Relaxed surfaces of ZrTe5 (Cmcm)

Miller indices refer to the conventional cell with roughly a = 4.0 Å, b = 15.3 Å, c = 13.8 Å. A slab's termination, or an adsorbate's site, needn't be the most stable one. Unless it was free, the lattice is the bulk crystal's, which may come from another functional.

A (010) slab (10 Te and 2 Zr atoms), relaxed in RPBE:
12
Lattice="4.0219 0 0 0 13.6749 0 0 0 20.3457" pbc="T T F"
Te 0 8.87 7.395
Te 0 11.642 7.395
Te 2.011 3.419 8.957
Zr 2.011 10.256 9.117
Te 0 0.915 9.602
Te 0 5.922 9.602
Te 2.011 7.753 10.744
Te 2.011 12.76 10.744
Zr 0 3.419 11.228
Te 0 10.256 11.389
Te 2.011 2.033 12.95
Te 2.011 4.805 12.95

A (010) slab with H added as an adsorbate (1 H, 20 Te and 4 Zr atoms), relaxed in RPBE with the first 12 atoms held:
25
Lattice="8.0437 0 0 0 13.6749 0 0 0 20.3457" pbc="T T F"
Te 0 8.87 6.145
Te 4.022 8.87 6.145
Te 0 11.642 6.145
Te 4.022 11.642 6.145
Te 2.011 3.419 7.707
Te 6.033 3.419 7.707
Zr 2.011 10.256 7.867
Zr 6.033 10.256 7.867
Te 0 0.915 8.352
Te 4.022 0.915 8.352
Te 0 5.922 8.352
Te 4.022 5.922 8.352
Te 5.933 7.711 9.488
Te 2.077 12.804 9.477
Te 6.117 12.773 9.51
Te 1.91 7.696 9.598
Zr 4.02 3.422 9.97
Zr 8.038 3.416 9.969
Te 4.003 10.277 10.129
Te 7.968 10.469 10.164
H 0.509 8.457 10.509
Te 1.995 2.028 11.676
Te 6.015 2.036 11.686
Te 2.021 4.813 11.675
Te 6.042 4.815 11.675

A (010) slab with H added as an adsorbate (1 H, 20 Te and 4 Zr atoms), relaxed in RPBE with the first 12 atoms held:
25
Lattice="8.0437 0 0 0 13.6749 0 0 0 20.3457" pbc="T T F"
Te 0 8.87 6.145
Te 4.022 8.87 6.145
Te 0 11.642 6.145
Te 4.022 11.642 6.145
Te 2.011 3.419 7.707
Te 6.033 3.419 7.707
Zr 2.011 10.256 7.867
Zr 6.033 10.256 7.867
Te 0 0.915 8.352
Te 4.022 0.915 8.352
Te 0 5.922 8.352
Te 4.022 5.922 8.352
H 1.102 13.595 9.405
Te 1.968 7.707 9.468
Te 5.992 7.728 9.507
Te 6.113 12.8 9.484
Te 2.586 12.527 9.845
Zr 4.025 3.419 9.968
Zr 8.035 3.414 9.965
Te 0.032 10.292 10.124
Te 4.123 9.95 10.177
Te 2.007 2.02 11.674
Te 6.021 2.02 11.673
Te 2.013 4.801 11.674
Te 6.042 4.801 11.685

A (010) slab with H added as an adsorbate (1 H, 20 Te and 4 Zr atoms, net moment 0.5 μB), relaxed in RPBE with the first 12 atoms held:
25
Lattice="8.0437 0 0 0 13.6749 0 0 0 20.3457" pbc="T T F"
Te 0 8.87 6.145
Te 4.022 8.87 6.145
Te 0 11.642 6.145
Te 4.022 11.642 6.145
Te 2.011 3.419 7.707
Te 6.033 3.419 7.707
Zr 2.011 10.256 7.867
Zr 6.033 10.256 7.867
Te 0 0.915 8.352
Te 4.022 0.915 8.352
Te 0 5.922 8.352
Te 4.022 5.922 8.352
Te 2.01 7.762 9.411
Te 2.01 12.774 9.442
Te 6.032 7.726 9.476
Te 6.032 12.789 9.472
Zr 0.053 3.405 10.044
Zr 3.968 3.405 10.044
Te 4.022 10.257 10.138
Te 8.043 10.259 10.138
Te 2.012 1.811 11.526
Te 6.033 2.018 11.706
Te 6.034 4.779 11.735
Te 2.011 5.143 11.676
H 2.003 4.304 13.141

A (010) slab with H added as an adsorbate (1 H, 20 Te and 4 Zr atoms), relaxed in RPBE with the first 12 atoms held:
25
Lattice="8.0437 0 0 0 13.6749 0 0 0 20.3457" pbc="T T F"
Te 0 8.87 6.145
Te 4.022 8.87 6.145
Te 0 11.642 6.145
Te 4.022 11.642 6.145
Te 2.011 3.419 7.707
Te 6.033 3.419 7.707
Zr 2.011 10.256 7.867
Zr 6.033 10.256 7.867
Te 0 0.915 8.352
Te 4.022 0.915 8.352
Te 0 5.922 8.352
Te 4.022 5.922 8.352
Te 2.01 7.718 9.469
Te 6.036 7.717 9.472
Te 2.007 12.781 9.463
Te 6.032 12.78 9.465
Zr 4.023 3.418 9.935
Zr 8.043 3.38 9.993
Te 0 10.269 10.137
Te 4.022 10.266 10.137
H 8.035 2.243 11.607
Te 2.025 4.808 11.713
Te 6.017 4.814 11.715
Te 2.176 2.04 11.78
Te 5.861 2.046 11.789

A (010) slab with H added as an adsorbate (1 H, 20 Te and 4 Zr atoms), relaxed in RPBE with the first 12 atoms held:
25
Lattice="8.0437 0 0 0 13.6749 0 0 0 20.3457" pbc="T T F"
Te 0 8.87 6.145
Te 4.022 8.87 6.145
Te 0 11.642 6.145
Te 4.022 11.642 6.145
Te 2.011 3.419 7.707
Te 6.033 3.419 7.707
Zr 2.011 10.256 7.867
Zr 6.033 10.256 7.867
Te 0 0.915 8.352
Te 4.022 0.915 8.352
Te 0 5.922 8.352
Te 4.022 5.922 8.352
Te 6.084 7.734 9.501
Te 2.108 7.774 9.527
Te 1.985 12.772 9.514
Te 5.854 12.679 9.593
Zr 4.01 3.428 9.94
H 7.357 1.496 10.015
Zr 0.054 3.451 9.954
Te 3.995 10.205 10.142
Te 8.035 10.263 10.134
Te 6.051 4.817 11.644
Te 6.011 2.041 11.732
Te 2.039 2.08 11.736
Te 2.024 4.857 11.667

A (010) slab with Te4 beyond the crystal's formula (24 Te and 4 Zr atoms), relaxed in r2SCAN+rVV10:
28
Lattice="4.0219 0 0 0 13.6749 0 0 0 32.2292" pbc="T T F"
Te 0 3.419 7.591
Te 2.011 0.88 8.263
Te 2.011 5.957 8.263
Te 0 7.644 9.374
Te 0 12.868 9.374
Zr 2.011 3.419 9.854
Te 0 2.01 11.465
Te 0 4.827 11.465
Te 0 8.88 13.392
Te 0 11.632 13.392
Te 2.011 3.419 14.922
Zr 2.011 10.256 15.087
Te 0 0.9 15.553
Te 0 5.938 15.553
Te 2.011 7.737 16.676
Te 2.011 12.775 16.676
Zr 0 3.419 17.143
Te 0 10.256 17.307
Te 2.011 2.043 18.838
Te 2.011 4.795 18.838
Te 2.011 8.848 20.764
Te 2.011 11.665 20.764
Zr 0 10.256 22.375
Te 2.011 0.807 22.855
Te 2.011 6.031 22.855
Te 0 7.718 23.967
Te 0 12.795 23.967
Te 2.011 10.256 24.639

A (010) slab with Te4 beyond the crystal's formula (44 Te and 8 Zr atoms), relaxed in r2SCAN+rVV10:
52
Lattice="4.0219 0 0 0 27.3498 0 0 0 38.3348" pbc="T T F"
Te 0 16.581 10.034
Te 2.011 14.739 10.569
Te 2.011 8.928 12.716
Te 2.011 11.685 12.721
Te 2.011 22.55 12.791
Te 2.011 25.296 12.781
Te 0 3.408 14.212
Te 0 17.095 14.289
Zr 0 10.294 14.408
Zr 0 23.931 14.475
Te 2.011 5.951 14.826
Te 2.011 0.903 14.891
Te 2.011 14.604 14.926
Te 2.011 19.61 14.927
Te 0 7.749 15.956
Te 0 12.793 16.03
Te 0 26.465 16.04
Te 0 21.41 16.057
Zr 2.011 3.445 16.435
Zr 2.011 17.102 16.523
Te 2.011 10.244 16.63
Te 2.011 23.935 16.698
Te 0 2.087 18.137
Te 0 4.839 18.109
Te 0 15.727 18.203
Te 0 18.48 18.21
Te 0 8.87 20.125
Te 0 11.623 20.132
Te 0 22.511 20.225
Te 0 25.263 20.197
Te 2.011 3.415 21.637
Te 2.011 17.105 21.705
Zr 2.011 10.248 21.812
Zr 2.011 23.905 21.899
Te 0 0.884 22.295
Te 0 5.94 22.278
Te 0 14.557 22.305
Te 0 19.601 22.378
Te 2.011 7.74 23.407
Te 2.011 12.746 23.409
Te 2.011 26.447 23.444
Te 2.011 21.399 23.509
Zr 0 3.419 23.86
Zr 0 17.056 23.927
Te 0 10.255 24.046
Te 0 23.941 24.123
Te 2.011 4.8 25.543
Te 2.011 2.053 25.554
Te 2.011 15.665 25.614
Te 2.011 18.422 25.619
Te 2.011 12.61 27.766
Te 0 10.769 28.301

A (010) slab with Te4 beyond the crystal's formula (44 Te and 8 Zr atoms), relaxed in r2SCAN+rVV10:
52
Lattice="4.0219 0 0 0 27.3498 0 0 0 38.3348" pbc="T T F"
Te 0 16.801 10.041
Te 2.011 14.977 10.631
Te 2.011 9.028 12.716
Te 2.011 11.782 12.776
Te 2.011 22.608 12.806
Te 2.011 25.355 12.804
Te 0 3.441 14.19
Te 0 17.126 14.287
Zr 0 10.361 14.436
Zr 0 23.983 14.495
Te 2.011 6.004 14.786
Te 2.011 0.943 14.899
Te 2.011 19.661 14.914
Te 2.011 14.641 14.957
Te 0 7.788 15.934
Te 0 12.846 16.085
Te 0 21.451 16.056
Te 0 26.52 16.065
Zr 2.011 3.503 16.412
Zr 2.011 17.159 16.52
Te 2.011 10.274 16.651
Te 2.011 23.971 16.715
Te 0 2.154 18.122
Te 0 4.905 18.082
Te 0 15.791 18.205
Te 0 18.544 18.202
Te 0 8.806 20.133
Te 0 11.559 20.13
Te 0 25.196 20.213
Te 0 22.445 20.253
Te 2.011 3.379 21.62
Te 2.011 17.075 21.684
Zr 2.011 10.191 21.815
Zr 2.011 23.847 21.922
Te 0 14.504 22.25
Te 0 0.83 22.27
Te 0 5.899 22.279
Te 0 19.561 22.401
Te 2.011 7.689 23.421
Te 2.011 12.709 23.378
Te 2.011 26.407 23.436
Te 2.011 21.346 23.548
Zr 0 3.366 23.84
Zr 0 16.989 23.899
Te 0 10.224 24.048
Te 0 23.909 24.145
Te 2.011 1.995 25.531
Te 2.011 4.742 25.529
Te 2.011 15.568 25.559
Te 2.011 18.322 25.619
Te 2.011 12.373 27.704
Te 0 10.549 28.294
